Relaxed structures from a DFT study of one He atom in organosilicate glass (SiCOH) with one methyl group to each Si (modelled as Si22C22O33H66)

They can include metastable forms, forms that only their symmetry keeps from distorting, and reference structures, such as a clean host or a free molecule. Many lattices were held, and may come from another functional. Learned potentials proposed many of the starting structures, and made any amorphous part.

A cell of the film (22 C, 66 H, 33 O and 22 Si atoms), relaxed in r2SCAN+rVV10:
143
Lattice="11.9226 0.101 -0.072 0.0994 11.7058 -0.0318 -0.0716 -0.0326 11.9666" pbc="T T T"
O 4.581 4.743 -0.03
O 2.197 3.636 0.102
O 0.761 1.411 0.232
O 6.147 0.223 0.402
Si 4.563 0.596 0.473
O 4.402 2.199 0.493
Si 3.687 3.638 0.76
Si 10.057 10.584 0.833
O 6.99 4.586 1.068
H 3.012 8.777 1.122
O 8.445 10.63 1.097
O 10.552 0.35 1.188
H 4.62 8.038 1.192
H 3.181 7.028 1.35
Si 11.766 1.379 1.497
H 0.183 5.594 1.516
H 8.044 7.461 1.46
H 8.403 2.043 1.563
C 3.608 8.001 1.615
Si 7.274 11.621 1.62
H 11.926 9.238 1.655
O 11.112 2.835 1.787
H 10.42 8.319 1.752
O 4.061 11.68 1.816
C 10.859 9.311 1.897
C 7.845 1.489 2.323
O 9.302 4.648 2.298
Si 7.774 5.183 2.354
C 7.724 7.022 2.408
C 3.655 4.004 2.563
C 0.078 5.337 2.576
H 6.705 7.365 2.609
H 7.035 2.138 2.672
Si 10.759 4.101 2.733
H 3.296 5.018 2.766
O 6.37 10.86 2.763
H 1.361 11.408 2.804
H 1.059 5.024 2.943
C 0.837 0.697 3.006
H 4.674 3.943 2.96
H 11.706 6.343 3.045
H 10.764 9.565 2.958
H 3.024 3.302 3.118
H 8.523 1.313 3.166
H 1.673 1.377 3.197
H 8.364 7.415 3.206
Si 4.815 11.18 3.186
Si 3.651 8.3 3.437
O 7.037 4.528 3.66
O 4.071 9.86 3.724
H 1.225 8.549 3.845
H 0.218 0.666 3.909
O 4.816 7.359 4.103
H 5.097 1.707 4.178
O 10.747 3.571 4.279
H 1.803 6.948 4.349
C 2.054 8.014 4.322
C 4.646 0.771 4.52
H 3.61 0.982 4.809
H 11.542 7.564 5.167
Si 7.206 4.802 5.258
H 5.183 0.446 5.417
H 9.789 7.325 5.382
H 2.125 8.362 5.36
O 8.78 4.712 5.621
O 6.761 6.331 5.569
Si 5.4 7.213 5.617
H 6.38 9.447 5.629
Si 10.15 3.855 5.766
H 5.174 3.598 5.941
C 10.729 7.551 5.898
H 9.251 1.582 6.039
H 6.606 2.562 6.08
H 0.158 11.349 6.076
C 6.231 3.58 6.224
H 1.914 11.217 6.205
H 10.651 8.551 6.335
C 5.791 8.862 6.346
O 4.27 6.386 6.455
O 11.178 4.799 6.606
H 4.88 9.426 6.572
C 9.838 2.273 6.654
C 1.011 11.544 6.733
H 0.983 0.921 6.918
H 10.761 1.765 6.942
Si 11.005 6.301 7.223
H 6.303 3.82 7.29
H 6.385 8.755 7.259
H 3.763 1.168 7.577
H 9.27 2.472 7.57
H 2.267 4.371 7.802
H 3.89 3.69 8.023
Si 3.929 6.158 8.028
O 0.979 9.033 7.999
O 9.728 6.301 8.242
O 0.431 6.476 8.167
H 8.325 11.312 8.178
H 4.853 11.548 8.178
C 3.217 4.494 8.332
Si 0.847 10.617 8.317
C 4.233 0.766 8.481
O 2.905 7.324 8.501
H 4.988 1.487 8.814
Si 1.348 7.663 8.796
O 5.316 6.359 8.855
O 11.332 11.006 8.954
O 9.935 8.777 9.08
O 7.615 7.564 9.228
O 2.043 11.004 9.348
C 8.521 11.285 9.255
H 3.024 4.368 9.403
Si 9.214 7.341 9.379
H 5.207 9.481 9.399
H 5.998 3.683 9.511
H 8.532 0.613 9.636
Si 10.031 10.306 9.639
H 11.172 2.861 9.694
H 0.193 4.257 9.741
Si 2.985 0.466 9.803
H 7.643 10.86 9.754
Si 6.162 7.278 9.896
H 7.683 3.874 10.025
O 2.165 1.841 10.087
C 11.755 3.551 10.315
C 5.324 8.861 10.293
C 6.668 3.649 10.375
C 1.144 7.85 10.618
H 4.325 8.688 10.703
H 6.663 2.63 10.779
H 0.145 8.183 10.91
H 1.859 8.602 10.97
H 5.895 9.438 11.029
H 11.082 3.981 11.064
H 10.724 6.496 11.119
C 9.651 6.697 11.05
H 1.367 6.909 11.135
O 3.814 11.663 11.137
Si 1.215 2.557 11.199
O 6.391 6.394 11.245
O 10.254 10.195 11.245
H 9.12 5.765 11.268
Si 6.113 4.847 11.662
H 9.39 7.42 11.828

A cell of the film with one added He (22 C, 66 H, 1 He, 33 O and 22 Si atoms), relaxed in r2SCAN+rVV10:
144
Lattice="12.3945 -0.1529 0.0934 -0.1521 12.0076 0.1371 0.0972 0.1353 11.3159" pbc="T T T"
H 4.573 3.784 0.13
H 5.005 2.075 0.259
H 11.356 10.904 0.321
C 5.399 11.108 0.317
H 11.794 2.75 0.361
H 5.065 10.066 0.372
H 1.098 0.725 0.486
H 6.238 3.327 0.489
Si 0.046 5.26 0.508
Si 7.24 11.228 0.48
H 7.624 1.642 0.672
C 5.194 3.067 0.677
C 5.747 6.687 0.739
H 4.701 6.374 0.851
H 2.501 1.643 1.042
H 9.782 7.206 0.993
H 9.178 3.438 1.062
H 8.452 5.049 1.139
C 9.165 8.105 1.091
C 0.833 8.764 1.127
H 1.316 9.746 1.129
H 4.907 11.668 1.121
H 2.429 11.882 1.093
C 1.93 0.721 1.195
O 1.487 5.022 1.233
H 6.377 5.95 1.246
H 5.856 7.637 1.277
H 12.184 8.753 1.517
H 9.765 8.866 1.599
C 8.849 4.228 1.746
O 11.366 5.502 1.761
H 8.325 7.879 1.756
H 1.316 8.148 1.893
O 7.651 10.828 2.009
H 8.037 3.837 2.365
H 3.993 8.858 2.35
Si 4.762 3.16 2.464
O 3.29 3.812 2.648
Si 2.14 4.935 2.708
H 9.14 1.529 2.785
Si 10.263 4.827 2.756
Si 1.295 0.643 2.922
O 2.776 6.367 3.091
O 4.709 1.685 3.16
O 0.49 2.013 3.24
O 0.131 11.398 3.226
O 5.843 4.071 3.272
O 9.972 10.615 3.252
C 4.02 8.882 3.444
Si 8.442 11.184 3.374
C 8.592 0.989 3.563
H 7.57 1.384 3.6
O 10.944 3.586 3.561
H 11.604 8.083 3.586
H 4.998 9.274 3.742
O 1.037 4.529 3.817
O 9.824 5.964 3.826
H 3.249 9.585 3.781
O 2.516 0.441 3.986
Si 3.73 7.197 4.12
Si 11.344 10.491 4.131
Si 12.387 3.148 4.18
O 5.139 6.399 4.302
C 11.808 8.735 4.439
Si 3.876 1.176 4.48
H 9.085 1.223 4.512
Si 5.942 5.026 4.58
H 0.48 8.813 4.589
O 7.675 10.406 4.586
O 7.489 5.335 4.846
O 8.306 7.856 4.8
Si 8.777 6.317 5.015
H 5.112 11.193 5.047
H 11.245 8.339 5.289
O 3.437 2.483 5.354
C 4.931 0.057 5.479
O 2.999 7.272 5.569
Si 7.965 9.204 5.644
O 11.083 11.275 5.552
H 5.831 0.588 5.811
O 5.338 4.253 5.874
C 12.244 2.775 5.97
H 11.523 1.966 6.118
H 0.153 6.257 6.104
H 5.644 8.604 6.195
H 0.816 2.603 6.271
Si 3.942 3.602 6.42
H 11.919 3.651 6.539
O 2.813 4.765 6.464
O 9.28 9.592 6.525
H 4.243 11.714 6.504
C 9.492 6.071 6.691
C 6.527 8.943 6.748
H 8.789 0.603 6.821
H 9.826 5.036 6.829
Si 2.483 6.324 6.795
He 1.543 0.121 6.93
H 10.342 6.733 6.878
Si 10.303 10.8 6.905
C 0.677 6.551 7.02
H 0.436 7.599 7.226
H 3.793 9.639 7.223
H 6.265 9.853 7.297
C 9.518 0.19 7.526
H 8.744 6.285 7.463
H 6.769 8.181 7.495
H 10.17 1.004 7.858
H 0.292 5.953 7.853
H 2.161 9.672 7.91
O 11.413 10.205 7.933
C 4.155 2.808 8.072
O 3.328 6.736 8.125
H 3.447 1.978 8.171
H 5.165 2.41 8.208
H 6.466 5.648 8.232
C 3.225 9.601 8.156
H 8.813 11.827 8.535
H 3.489 10.477 8.76
H 3.955 3.511 8.884
Si 3.57 8.044 9.075
C 6.341 5.455 9.304
H 5.426 4.871 9.419
Si 11.382 9.768 9.501
H 7.182 4.836 9.637
O 5.095 8.007 9.613
O 0.294 8.992 9.649
O 10.031 8.907 9.763
O 7.691 7.782 10.059
H 0.415 3.6 10.178
H -0.046 12.003 10.243
H 7.865 1.383 10.269
Si 6.25 7.038 10.255
H 11.103 3.891 10.443
O 2.585 7.918 10.367
H 10.582 11.916 10.369
C 11.446 11.275 10.566
Si 8.736 8.818 10.743
H 5.153 11.645 10.672
O 0.292 6.644 10.804
Si 1.031 8.099 10.793
O 8.056 10.301 10.785
C 12.036 3.73 10.993
C 8.131 1.053 11.279
H 9.223 1.085 11.37

A cell of the film with one added He (22 C, 66 H, 1 He, 33 O and 22 Si atoms), relaxed in r2SCAN+rVV10:
144
Lattice="12.3945 -0.1529 0.0934 -0.1521 12.0076 0.1371 0.0972 0.1353 11.3159" pbc="T T T"
H 4.581 3.787 0.138
H 5.014 2.078 0.262
H 11.353 10.904 0.318
C 5.401 11.118 0.321
H 11.795 2.745 0.372
H 5.067 10.075 0.378
H 1.113 0.719 0.478
H 6.246 3.33 0.498
Si 0.047 5.255 0.512
Si 7.243 11.235 0.479
H 7.631 1.65 0.664
C 5.201 3.069 0.684
C 5.745 6.694 0.738
H 4.699 6.381 0.852
H 2.518 1.631 1.038
H 9.783 7.208 0.986
H 9.179 3.436 1.064
H 8.451 5.046 1.145
C 9.166 8.107 1.085
C 0.825 8.76 1.129
H 1.307 9.742 1.132
H 4.912 11.678 1.127
H 2.438 11.869 1.094
C 1.942 0.713 1.191
O 1.487 5.018 1.239
H 6.375 5.955 1.243
H 5.857 7.643 1.277
H 12.175 8.748 1.516
H 9.767 8.869 1.593
C 8.85 4.224 1.75
O 11.367 5.5 1.764
H 8.327 7.881 1.751
H 1.307 8.145 1.896
O 7.656 10.837 2.009
H 3.988 8.853 2.346
H 8.04 3.831 2.369
Si 4.766 3.16 2.469
O 3.292 3.807 2.65
Si 2.142 4.93 2.712
H 9.142 1.536 2.787
Si 10.263 4.827 2.76
Si 1.296 0.643 2.914
O 2.776 6.362 3.096
O 4.713 1.686 3.167
O 0.483 2.013 3.215
O 9.976 10.616 3.249
O 0.136 11.395 3.218
O 5.843 4.073 3.279
C 4.016 8.881 3.44
Si 8.448 11.189 3.374
C 8.602 0.992 3.568
H 7.581 1.388 3.618
O 10.943 3.59 3.572
H 11.6 8.08 3.577
H 4.995 9.275 3.736
O 1.04 4.521 3.822
O 9.819 5.966 3.824
H 3.245 9.584 3.776
O 2.51 0.451 3.988
Si -0.006 3.292 4.083
Si 3.729 7.197 4.121
Si 11.35 10.489 4.125
O 5.14 6.403 4.306
C 11.811 8.731 4.429
Si 3.873 1.18 4.484
H 9.105 1.223 4.514
Si 5.941 5.029 4.586
H 0.484 8.805 4.574
O 7.679 10.41 4.585
O 8.297 7.857 4.794
O 7.488 5.335 4.856
Si 8.774 6.32 5.015
H 5.102 11.193 5.054
H 11.251 8.336 5.282
O 3.436 2.487 5.358
C 4.922 0.057 5.486
O 11.094 11.27 5.548
O 2.996 7.276 5.569
Si 7.968 9.206 5.641
H 5.822 0.585 5.823
O 5.332 4.26 5.88
C 12.253 2.737 5.96
H 11.503 1.953 6.099
H 0.148 6.256 6.104
H 0.816 2.518 6.245
H 5.648 8.615 6.201
Si 3.937 3.608 6.425
O 2.807 4.77 6.468
O 9.291 9.583 6.514
H 4.229 11.715 6.507
H 11.967 3.612 6.553
C 9.5 6.086 6.689
H 8.776 0.572 6.809
H 9.868 5.063 6.821
Si 2.477 6.33 6.796
C 6.533 8.952 6.75
H 10.328 6.774 6.874
Si 10.311 10.793 6.899
C 0.671 6.555 7.019
He 7.841 3.104 7.107
H 0.427 7.603 7.222
H 3.79 9.647 7.227
H 6.276 9.863 7.3
C 9.514 0.176 7.516
H 8.748 6.273 7.464
H 6.776 8.189 7.497
H 10.154 1.003 7.838
H 0.288 5.959 7.854
H 2.16 9.696 7.92
O 11.422 10.203 7.93
C 4.145 2.812 8.076
O 3.321 6.746 8.125
H 3.425 1.992 8.176
H 5.15 2.399 8.21
H 6.456 5.653 8.231
C 3.225 9.614 8.161
H 8.816 11.812 8.529
H 3.501 10.485 8.766
H 3.956 3.516 8.89
Si 3.566 8.052 9.076
C 6.335 5.461 9.303
H 5.421 4.877 9.423
Si 11.382 9.767 9.498
H 7.178 4.844 9.634
O 5.091 8.015 9.613
O 0.289 8.985 9.65
O 10.026 8.913 9.754
O 7.687 7.787 10.056
H 0.414 3.592 10.185
H -0.041 11.999 10.243
H 7.869 1.386 10.262
Si 6.245 7.045 10.253
O 2.583 7.923 10.37
H 10.587 11.919 10.361
H 11.103 3.883 10.451
C 11.448 11.274 10.563
Si 8.734 8.822 10.738
H 5.152 11.655 10.677
O 0.295 6.637 10.806
Si 1.028 8.096 10.796
O 8.055 10.305 10.785
C 12.036 3.723 11.001
C 8.136 1.058 11.273
H 9.228 1.088 11.362

A cell of the film with one added He (22 C, 66 H, 1 He, 33 O and 22 Si atoms), relaxed in r2SCAN+rVV10:
144
Lattice="12.3945 -0.1529 0.0934 -0.1521 12.0076 0.1371 0.0972 0.1353 11.3159" pbc="T T T"
H 4.685 3.841 0.118
H 5.032 2.109 0.211
H 11.334 10.894 0.329
C 5.397 11.163 0.347
H 11.732 2.751 0.382
H 5.049 10.126 0.422
H 1.105 0.724 0.469
H 6.316 3.296 0.506
Si 0.029 5.25 0.503
Si 7.242 11.254 0.483
H 7.68 1.656 0.695
C 5.256 3.081 0.66
C 5.712 6.775 0.749
H 4.663 6.478 0.881
H 2.533 1.602 1.025
H 9.754 7.21 0.962
H 9.178 3.469 1.08
C 9.145 8.114 1.068
C 0.768 8.739 1.133
H 4.926 11.743 1.149
H 2.411 11.839 1.08
C 1.936 0.697 1.179
O 1.464 4.991 1.228
H 8.419 5.063 1.203
H 6.339 6.022 1.238
H 1.226 9.733 1.151
H 5.848 7.718 1.292
H 12.114 8.697 1.517
H 9.753 8.868 1.578
H 8.307 7.889 1.735
C 8.85 4.24 1.785
O 11.363 5.525 1.757
H 1.262 8.126 1.895
O 7.672 10.841 2.004
Si 4.786 3.156 2.436
H 8.063 3.823 2.417
H 3.912 8.885 2.409
O 3.306 3.793 2.591
Si 2.154 4.911 2.684
H 9.199 1.522 2.786
Si 10.276 4.852 2.771
Si 1.296 0.643 2.904
O 4.724 1.678 3.126
O 2.797 6.344 3.052
O 0.48 2.014 3.196
O 0.141 11.394 3.228
O 5.851 4.066 3.264
O 9.985 10.594 3.256
Si 8.463 11.185 3.371
C 3.973 8.871 3.502
C 8.639 0.99 3.56
H 7.622 1.401 3.591
O 10.971 3.618 3.575
H 11.63 8.075 3.632
O 1.086 4.505 3.829
O 9.851 5.996 3.838
H 4.959 9.256 3.782
H 3.211 9.558 3.886
O 2.515 0.467 3.975
Si 0.015 3.293 4.078
Si 3.719 7.158 4.122
Si 11.356 10.49 4.139
O 5.149 6.394 4.288
Si 3.888 1.187 4.452
H 9.129 1.217 4.513
C 11.83 8.741 4.476
Si 5.963 5.027 4.566
H 0.502 8.827 4.628
O 7.679 10.416 4.578
O 7.51 5.344 4.816
O 8.31 7.869 4.819
Si 8.788 6.331 5.019
H 5.07 11.173 4.999
O 3.47 2.506 5.321
H 11.268 8.355 5.331
C 4.94 0.051 5.435
O 11.086 11.291 5.549
O 2.976 7.151 5.563
Si 7.964 9.224 5.649
H 5.871 0.552 5.726
O 5.38 4.257 5.869
C 12.275 2.725 5.953
H 11.536 1.928 6.084
H 0.843 2.517 6.235
H 0.18 6.141 6.177
H 5.639 8.632 6.194
Si 4.024 3.551 6.442
O 9.276 9.619 6.53
H 4.275 11.734 6.482
H 11.975 3.59 6.552
O 2.897 4.698 6.649
C 9.495 6.065 6.697
C 6.519 8.973 6.747
H 8.796 0.636 6.817
H 9.837 5.031 6.818
Si 2.514 6.269 6.855
H 10.34 6.729 6.896
Si 10.304 10.825 6.904
C 0.704 6.455 7.086
H 3.739 9.714 7.229
H 0.446 7.503 7.278
H 6.257 9.888 7.289
C 9.523 0.219 7.523
H 8.743 6.261 7.47
H 6.758 8.216 7.501
H 5.194 1.908 7.825
H 10.178 1.03 7.856
H 0.334 5.866 7.931
H 2.103 9.733 7.908
O 11.412 10.23 7.934
C 4.363 2.603 7.985
O 3.355 6.818 8.134
H 6.347 5.729 8.236
C 3.167 9.678 8.159
H 3.48 2.011 8.251
H 8.815 11.857 8.53
H 4.617 3.234 8.836
H 3.419 10.562 8.755
Si 3.544 8.131 9.084
C 6.16 5.547 9.3
H 5.168 5.095 9.373
Si 11.359 9.776 9.496
O 5.066 8.146 9.639
O 0.253 8.977 9.646
H 6.901 4.824 9.659
O 9.995 8.93 9.736
He 2.69 4.605 9.93
O 7.66 7.8 10.044
H 0.337 3.573 10.179
H 7.865 1.419 10.283
Si 6.188 7.125 10.26
H -0.043 11.984 10.263
O 2.559 7.963 10.372
H 10.586 11.929 10.374
H 11.039 3.898 10.47
C 11.436 11.271 10.576
Si 8.708 8.836 10.725
H 5.145 11.69 10.7
O 0.298 6.621 10.786
Si 0.998 8.095 10.792
O 8.027 10.318 10.777
C 11.978 3.723 11.006
C 8.155 1.07 11.281
H 9.249 1.083 11.343

A cell of the film with one added He (22 C, 66 H, 1 He, 33 O and 22 Si atoms), relaxed in r2SCAN+rVV10:
144
Lattice="12.3945 -0.1529 0.0934 -0.1521 12.0076 0.1371 0.0972 0.1353 11.3159" pbc="T T T"
H 4.57 3.798 0.138
H 5.003 2.088 0.256
H 11.367 10.892 0.326
C 5.396 11.134 0.33
H 11.871 2.714 0.412
H 5.062 10.091 0.386
H 1.117 0.71 0.479
H 6.236 3.34 0.49
Si 0.059 5.239 0.504
Si 7.238 11.25 0.486
H 7.631 1.665 0.676
C 5.192 3.078 0.679
C 5.734 6.704 0.739
H 4.689 6.389 0.851
H 2.526 1.617 1.036
H 9.177 3.446 1.048
H 9.772 7.218 0.984
H 8.44 5.051 1.149
C 9.157 8.119 1.086
C 0.798 8.732 1.128
H 1.271 9.719 1.138
H 4.909 11.693 1.136
H 2.436 11.854 1.101
C 1.945 0.703 1.193
O 1.498 5.03 1.24
H 6.365 5.965 1.242
H 5.844 7.652 1.28
H 12.145 8.709 1.513
H 9.759 8.877 1.596
C 8.848 4.226 1.743
O 11.368 5.489 1.744
H 8.318 7.893 1.751
H 1.284 8.118 1.893
O 7.654 10.846 2.013
H 8.043 3.824 2.364
H 3.981 8.859 2.351
Si 4.765 3.164 2.467
O 3.292 3.81 2.658
Si 10.265 4.827 2.748
Si 2.145 4.936 2.716
H 9.149 1.539 2.792
Si 1.298 0.645 2.916
O 2.778 6.367 3.102
O 4.716 1.688 3.162
O 0.487 2.019 3.209
O 0.136 11.4 3.227
O 5.845 4.077 3.273
O 9.975 10.622 3.254
C 4.015 8.887 3.445
Si 8.447 11.195 3.378
C 8.602 0.999 3.571
H 7.581 1.397 3.611
O 10.944 3.591 3.564
H 11.599 8.086 3.593
H 4.994 9.282 3.736
O 1.038 4.527 3.821
O 9.829 5.974 3.808
H 3.244 9.587 3.785
O 2.512 0.458 3.991
Si -0.006 3.296 4.078
Si 3.733 7.202 4.125
Si 11.347 10.496 4.133
O 5.144 6.407 4.304
C 11.809 8.74 4.443
Si 3.88 1.182 4.482
H 9.098 1.231 4.519
Si 5.949 5.034 4.579
H 0.482 8.815 4.588
O 7.678 10.415 4.588
O 7.497 5.345 4.837
O 8.316 7.866 4.792
Si 8.786 6.326 5.001
H 5.104 11.19 5.046
H 11.249 8.348 5.297
O 3.451 2.49 5.358
C 4.927 0.055 5.479
O 3.004 7.278 5.575
Si 7.97 9.21 5.642
O 11.087 11.281 5.553
H 5.83 0.58 5.814
O 5.35 4.263 5.877
C 12.254 2.74 5.955
H 11.504 1.955 6.096
H 0.158 6.247 6.095
H 0.818 2.521 6.236
H 5.65 8.604 6.188
Si 3.955 3.609 6.425
H 11.97 3.614 6.548
O 2.825 4.77 6.472
O 9.283 9.599 6.525
H 4.235 11.714 6.501
C 9.502 6.075 6.677
C 6.531 8.941 6.743
H 8.792 0.61 6.825
H 9.841 5.042 6.811
Si 2.485 6.328 6.798
H 10.345 6.742 6.872
Si 10.307 10.806 6.906
C 0.677 6.544 7.013
H 0.429 7.591 7.219
H 3.777 9.648 7.222
H 6.267 9.847 7.298
H 8.748 6.28 7.445
C 9.522 0.195 7.529
H 6.774 8.175 7.486
H 0.293 5.945 7.846
H 10.175 1.008 7.862
H 2.148 9.699 7.915
O 11.418 10.212 7.934
C 4.171 2.809 8.073
O 3.319 6.749 8.131
H 3.458 1.982 8.17
H 5.179 2.403 8.203
H 6.458 5.67 8.232
C 3.213 9.618 8.156
H 8.817 11.831 8.538
H 3.49 10.491 8.758
H 3.978 3.508 8.89
Si 3.557 8.06 9.077
C 6.327 5.478 9.303
H 5.41 4.897 9.415
Si 11.376 9.767 9.5
H 7.164 4.856 9.641
O 5.082 8.031 9.615
O 0.273 8.969 9.645
O 10.013 8.924 9.754
He 9.848 5.843 9.919
O 7.673 7.808 10.059
H 0.476 3.553 10.215
H -0.031 11.989 10.25
H 7.867 1.403 10.273
Si 6.235 7.061 10.255
O 2.575 7.93 10.371
H 10.598 11.917 10.379
H 11.15 3.792 10.465
C 11.457 11.268 10.572
Si 8.724 8.838 10.741
H 5.147 11.672 10.687
O 0.301 6.612 10.784
Si 1.015 8.08 10.789
O 8.05 10.323 10.788
C 12.086 3.679 11.02
C 8.134 1.073 11.283
H 9.226 1.101 11.372

A cell of the film with one added He (22 C, 66 H, 1 He, 33 O and 22 Si atoms), relaxed in r2SCAN+rVV10:
144
Lattice="12.3945 -0.1529 0.0934 -0.1521 12.0076 0.1371 0.0972 0.1353 11.3159" pbc="T T T"
H 4.578 3.775 0.121
H 5.013 2.066 0.259
H 11.837 2.751 0.362
H 5.067 10.069 0.448
H 11.272 10.875 0.371
C 5.406 11.109 0.38
H 1.149 0.701 0.494
H 6.246 3.322 0.47
Si 0.091 5.259 0.502
Si 7.25 11.222 0.497
H 7.633 1.632 0.692
C 5.203 3.062 0.669
C 5.725 6.719 0.736
H 4.676 6.416 0.854
H 2.572 1.588 1.045
H 9.213 3.462 1.049
H 9.785 7.198 0.973
C 9.162 8.092 1.079
H 2.455 11.825 1.118
C 1.977 0.683 1.207
O 1.524 5.021 1.242
H 8.465 5.062 1.155
H 6.35 5.967 1.228
C 0.789 8.754 1.157
H 1.223 9.758 1.178
H 4.936 11.676 1.192
H 5.85 7.66 1.286
H 12.132 8.687 1.543
H 9.755 8.852 1.596
C 8.882 4.239 1.746
O 11.404 5.507 1.745
H 8.322 7.853 1.739
H 1.298 8.15 1.915
O 7.702 10.819 2.014
H 8.084 3.83 2.369
H 3.939 8.902 2.411
Si 4.793 3.169 2.46
O 3.325 3.823 2.665
Si 10.303 4.84 2.747
Si 2.171 4.94 2.719
H 9.192 1.521 2.77
Si 1.332 0.645 2.931
O 2.794 6.377 3.105
O 4.747 1.702 3.172
O 0.526 2.024 3.21
O 5.886 4.088 3.241
O 10.014 10.599 3.271
O 0.168 11.404 3.256
Si 8.488 11.18 3.38
C 4.005 8.899 3.504
C 8.647 0.988 3.554
H 7.626 1.387 3.594
O 10.979 3.596 3.553
H 11.652 8.079 3.657
O 1.072 4.53 3.832
O 9.879 5.983 3.818
H 4.991 9.288 3.778
H 3.244 9.588 3.886
O 2.546 0.467 4.008
Si 0.024 3.299 4.077
Si 3.751 7.193 4.143
Si 11.382 10.496 4.161
O 5.176 6.414 4.278
Si 3.916 1.19 4.493
H 9.145 1.227 4.5
Si 5.987 5.044 4.548
C 11.859 8.748 4.497
H 0.533 8.836 4.64
O 7.708 10.417 4.594
O 7.534 5.36 4.803
O 8.366 7.875 4.805
Si 8.824 6.33 5.002
H 5.189 11.225 5
O 3.489 2.489 5.384
H 11.304 8.365 5.359
C 4.976 0.053 5.466
O 3.046 7.215 5.605
O 11.106 11.296 5.57
Si 8.001 9.215 5.652
H 5.857 0.586 5.843
O 5.397 4.269 5.844
C 12.277 2.741 5.953
H 11.576 1.911 6.086
H 0.207 6.184 6.107
H 0.858 2.584 6.247
H 5.678 8.6 6.181
Si 4.043 3.585 6.452
H 11.932 3.597 6.539
O 9.304 9.615 6.545
H 4.279 11.654 6.46
O 2.905 4.731 6.59
C 9.519 6.052 6.682
C 6.556 8.933 6.743
H 8.799 0.632 6.809
H 9.846 5.014 6.805
Si 2.526 6.293 6.849
H 10.37 6.706 6.891
Si 10.318 10.831 6.922
C 0.711 6.482 7.032
H 0.451 7.527 7.238
H 3.765 9.635 7.191
H 6.288 9.834 7.305
H 8.762 6.257 7.448
C 9.522 0.224 7.523
H 6.798 8.161 7.48
H 10.169 1.041 7.858
H 0.323 5.878 7.859
H 2.147 9.722 7.907
He 1.488 0.553 8.001
H 4.082 1.701 8.023
O 11.422 10.251 7.966
C 4.397 2.748 8.063
C 3.215 9.642 8.135
H 6.395 5.696 8.222
O 3.324 6.778 8.181
H 5.464 2.773 8.301
H 8.809 11.864 8.529
H 3.507 10.533 8.701
H 3.86 3.223 8.889
Si 3.566 8.11 9.094
C 6.227 5.502 9.288
H 5.263 4.994 9.373
Si 11.369 9.781 9.523
H 7.008 4.816 9.635
O 5.096 8.096 9.625
O 10.017 8.911 9.748
O 0.279 9.002 9.669
O 7.685 7.77 10.052
H 0.462 3.59 10.176
H 7.845 1.384 10.284
Si 6.218 7.079 10.252
H 11.152 3.889 10.437
O 2.596 8.008 10.4
H 12.322 11.837 10.44
H 10.557 11.916 10.4
C 11.407 11.265 10.621
Si 8.726 8.812 10.734
H 5.139 11.643 10.741
O 0.348 6.639 10.794
Si 1.032 8.121 10.812
O 8.038 10.291 10.786
C 12.083 3.727 10.989
C 8.131 1.049 11.288
H 9.224 1.087 11.361
